Relaxed structures: In0.8125Al0.1875As0.1875Sb0.8125/In0.5625Al0.4375Sb on InAs0.125Sb0.875(001)

Each layer is strained to the substrate's lattice, and an alloy is one quasirandom cell.

Bulk In0.8125Al0.1875As0.1875Sb0.8125, strained in its (001) plane (In0.8125Al0.1875As0.1875Sb0.8125), relaxed in r2SCAN+rVV10:
{"group": "Pm", "cell": {"a": 9.153, "b": 9.153, "c": 12.513, "beta": 90.0}, "sites": [["Al", "1a", 0.486, 0, 0.0705], ["Al", "1a", 0.4867, 0, 0.5674], ["Al", "1b", 0.4978, 0.5, 0.5611], ["As", "1a", 0.261, 0, 0.6802], ["As", "1a", 0.261, 0, 0.1839], ["As", "1b", 0.2518, 0.5, 0.1896], ["In", "1a", 0.0115, 0, 0.0681], ["In", "1a", 0.0124, 0, 0.5657], ["In", "1b", 0.0012, 0.5, 0.5607], ["In", "1b", 0.0135, 0.5, 0.0665], ["In", "1b", 0.488, 0.5, 0.0666], ["In", "2c", 0.256, 0.2377, 0.8042], ["In", "2c", 0.2564, 0.2486, 0.3022], ["In", "2c", 0.7438, 0.246, 0.3159], ["In", "2c", 0.7447, 0.2471, 0.8152], ["Sb", "1a", 0.739, 0, 0.1819], ["Sb", "1a", 0.7407, 0, 0.6805], ["Sb", "1b", 0.2601, 0.5, 0.6837], ["Sb", "1b", 0.7393, 0.5, 0.6842], ["Sb", "1b", 0.7496, 0.5, 0.1885], ["Sb", "2c", 0.0051, 0.2473, 0.4329], ["Sb", "2c", 0.0058, 0.2484, 0.9355], ["Sb", "2c", 0.4941, 0.2382, 0.9464], ["Sb", "2c", 0.4942, 0.2481, 0.448]]}

Bulk In0.5625Al0.4375Sb, strained in its (001) plane (7 Al, 9 In and 16 Sb atoms), relaxed in r2SCAN+rVV10:
32
Lattice="9.1528 0 0 0 9.1528 0 0 0 12.4863" pbc="T T T"
Al 4.608 4.607 0.82
In 9.122 4.607 0.824
In 4.608 9.122 0.828
In 9.12 9.118 0.832
Sb 2.373 4.672 2.318
Sb 6.779 4.578 2.417
Sb 2.289 9.057 2.441
Sb 6.862 0.001 2.539
In 2.301 2.331 3.924
Al 6.85 2.332 3.93
Al 2.302 6.819 3.918
Al 6.851 6.823 3.924
Sb -0.001 6.766 5.364
Sb 4.577 6.778 5.388
Sb 4.671 2.373 5.486
Sb 9.057 2.382 5.462
Al 4.605 4.607 6.978
Al 9.124 4.605 6.973
In 4.607 9.122 6.98
In 9.119 9.121 6.975
Sb 2.289 4.579 8.388
Sb 6.864 4.674 8.487
Sb 2.296 0.003 8.562
Sb 6.854 9.061 8.662
In 2.308 2.341 10.123
In 6.847 2.338 10.125
In 2.307 6.816 10.121
Al 6.849 6.819 10.123
Sb 9.059 6.853 11.629
Sb 0.002 2.294 11.73
Sb 4.673 6.769 11.706
Sb 4.578 2.383 11.805

A superlattice of the two layers (15 Al, 5 As, 33 In and 43 Sb atoms), relaxed in r2SCAN:
96
Lattice="9.1528 0 0 0 9.1528 0 0 0 37.5129" pbc="T T T"
In 0.082 4.596 0.828
In 4.493 4.593 0.78
In 0.096 9.137 0.761
Al 4.456 9.137 0.786
Sb 6.759 9.133 2.21
As 2.391 9.151 2.206
As 2.311 4.577 2.3
Sb 6.842 4.592 2.362
In 2.349 2.271 3.713
In 2.35 6.881 3.716
In 6.803 2.232 3.896
In 6.802 6.919 3.934
Sb 0.048 2.258 5.357
Sb 0.056 6.893 5.369
Sb 4.519 2.263 5.553
Sb 4.511 6.888 5.567
In 0.119 0.003 7.032
In 0.012 4.573 6.963
Al 4.553 4.573 6.972
Al 4.449 0.002 7.059
As 2.39 0.001 8.471
Sb 6.778 0 8.469
Sb 2.38 4.575 8.512
Sb 6.765 4.576 8.516
In 2.348 2.174 10.021
In 2.348 6.978 10.024
In 6.814 2.26 10.159
In 6.815 6.893 10.16
Sb 0.057 2.263 11.658
Sb 0.056 6.89 11.664
Sb 4.52 2.176 11.808
Sb 4.522 6.976 11.814
In 0.105 0.003 13.341
In 0.14 4.573 13.279
In 4.457 4.573 13.314
Al 4.448 0.004 13.376
As 2.39 0.003 14.804
Sb 6.763 0.012 14.777
Sb 6.882 4.565 14.788
As 2.291 4.574 14.858
In 2.332 2.28 16.291
In 2.333 6.873 16.282
In 6.836 2.285 16.436
In 6.835 6.868 16.392
Sb 0.027 6.896 17.92
Sb 0.043 2.256 17.956
Sb 4.563 6.786 18.038
Sb 4.545 2.368 18.071
In 0.009 4.59 19.532
Al 4.572 4.591 19.582
In 0.009 9.137 19.62
In 4.576 9.141 19.625
Sb 6.796 4.576 21.127
Sb 2.364 4.655 21.108
Sb 6.87 0.003 21.287
Sb 2.29 9.073 21.269
In 2.298 2.339 22.738
Al 6.857 2.339 22.676
Al 2.3 6.812 22.698
Al 6.858 6.817 22.665
Sb 4.588 6.773 24.148
Sb 9.145 6.764 24.134
Sb 9.043 2.381 24.244
Sb 4.69 2.375 24.258
Al 4.611 4.607 25.746
Al 9.119 4.607 25.746
In 4.613 9.118 25.752
In 9.115 9.117 25.755
Sb 2.29 4.58 27.153
Sb 2.296 0.004 27.344
Sb 6.864 4.676 27.255
Sb 6.854 9.06 27.448
In 6.848 2.349 28.899
In 2.307 2.354 28.907
In 2.305 6.808 28.903
Al 6.849 6.809 28.896
Sb 9.05 6.827 30.413
Sb 9.146 2.317 30.519
Sb 4.681 6.753 30.482
Sb 4.585 2.396 30.587
Al 4.618 4.61 32.113
In 4.62 9.119 32.062
In 9.101 9.114 32.063
In 9.102 4.609 32.15
Sb 2.386 4.685 33.607
Sb 2.282 9.047 33.627
Sb 6.755 4.58 33.779
Sb 6.861 9.151 33.791
In 2.313 2.292 35.129
Al 2.314 6.865 35.169
Al 6.824 2.284 35.252
Al 6.827 6.871 35.253
Sb 0.031 6.841 36.619
Sb 9.104 2.313 36.686
Sb 4.531 6.957 36.713
Sb 4.607 2.196 36.779
